Relaxed surfaces of Nb9Cr3S16 (P-3m1)

Miller indices refer to the conventional cell with roughly a = 6.7 Å, c = 12.6 Å. A slab's termination, or an adsorbate's site, needn't be the most stable one. Unless it was free, the lattice is the bulk crystal's, which may come from another functional.

A (0001) slab (6 Cr, 18 Nb and 32 S atoms, net moment 2.7 μB), relaxed in RPBE:
56
Lattice="6.7585 0 0 -0.0153 11.7149 0 0 0 27.5281" pbc="T T F"
Nb 0.008 0.021 7.681
S 0.008 1.999 9.032
S 3.386 1.976 9.043
S 1.695 10.729 9.036
S 5.043 10.722 9.021
S 1.705 4.903 9.05
S 5.063 4.901 9.054
S 0 7.797 9.07
S 3.378 7.782 9.06
Nb 3.392 0.033 10.599
Nb 1.706 2.964 10.603
Nb 5.067 2.958 10.605
Nb 0.005 5.83 10.616
Nb 3.382 5.855 10.642
Nb 1.704 8.776 10.611
Nb 5.052 8.774 10.608
Nb 0.005 0.017 10.662
S 0.012 1.963 12.211
S 3.38 1.958 12.219
S 1.702 4.89 12.239
S 5.063 4.894 12.236
S -0.005 7.809 12.217
S 3.383 7.796 12.238
S 5.057 10.743 12.209
S 1.686 10.753 12.208
Cr 3.425 0.032 13.763
Cr 1.727 2.953 13.764
Cr 5.106 2.953 13.764
Cr 0.029 5.873 13.765
Cr 1.719 8.81 13.764
Cr 5.099 8.81 13.764
S 1.752 1.015 15.289
S 5.149 1.011 15.292
S 0.074 3.947 15.31
S 3.442 3.942 15.317
S 1.752 6.867 15.32
S 5.14 6.877 15.319
S 0.055 9.824 15.29
S 3.444 9.811 15.311
Nb 0.072 0.05 16.886
Nb 3.449 0.075 16.912
Nb 1.748 2.942 16.925
Nb 5.146 2.947 16.923
Nb 0.062 5.872 16.929
Nb 3.449 5.888 16.866
Nb 1.735 8.844 16.917
Nb 5.145 8.846 16.92
S 1.749 1.002 18.478
S 5.149 1.004 18.475
S 0.068 3.929 18.486
S 3.446 3.907 18.496
S 1.743 6.891 18.492
S 5.155 6.898 18.507
S 0.061 9.838 18.468
S 3.439 9.823 18.458
Nb 3.446 5.884 19.847

A (0001) slab with C added as an adsorbate (1 C, 6 Cr, 18 Nb and 32 S atoms, net moment 5 μB), relaxed in RPBE with the first 39 atoms held:
57
Lattice="6.7585 0 0 -0.0153 11.7149 0 0 0 27.5281" pbc="T T F"
Nb 0.008 0.021 6.431
S 0.008 1.999 7.782
S 3.386 1.976 7.793
S 1.705 4.903 7.8
S 5.063 4.901 7.804
S 0 7.797 7.82
S 3.378 7.782 7.81
S 1.695 10.729 7.786
S 5.043 10.722 7.771
Nb 3.392 0.033 9.349
Nb 0.005 0.017 9.412
Nb 1.706 2.964 9.353
Nb 5.067 2.958 9.355
Nb 0.005 5.83 9.366
Nb 3.382 5.855 9.392
Nb 1.704 8.776 9.361
Nb 5.052 8.774 9.358
S 0.012 1.963 10.961
S 3.38 1.958 10.969
S 1.702 4.89 10.989
S 5.063 4.894 10.986
S -0.005 7.809 10.967
S 3.383 7.796 10.988
S 5.057 10.743 10.959
S 1.686 10.753 10.958
Cr 3.425 0.032 12.513
Cr 1.727 2.953 12.514
Cr 5.106 2.953 12.514
Cr 0.029 5.873 12.515
Cr 1.719 8.81 12.514
Cr 5.099 8.81 12.514
S 1.752 1.015 14.039
S 5.149 1.011 14.042
S 0.055 9.824 14.04
S 0.074 3.947 14.06
S 3.442 3.942 14.067
S 1.752 6.867 14.07
S 5.14 6.877 14.069
S 3.444 9.811 14.061
Nb 0.071 0.049 15.634
Nb 3.447 0.072 15.659
Nb 1.727 2.94 15.662
Nb 5.139 2.944 15.673
Nb 0.051 5.87 15.675
Nb 3.484 5.868 15.66
Nb 1.741 8.86 15.665
Nb 5.147 8.864 15.653
S 1.744 1 17.223
S 5.148 1 17.224
S 3.396 3.835 17.25
S 0.051 3.932 17.24
S 1.739 6.902 17.215
S 0.068 9.842 17.217
S 3.442 9.828 17.207
S 5.196 6.981 17.252
Nb 3.625 5.789 18.621
C 2.019 6.691 18.926
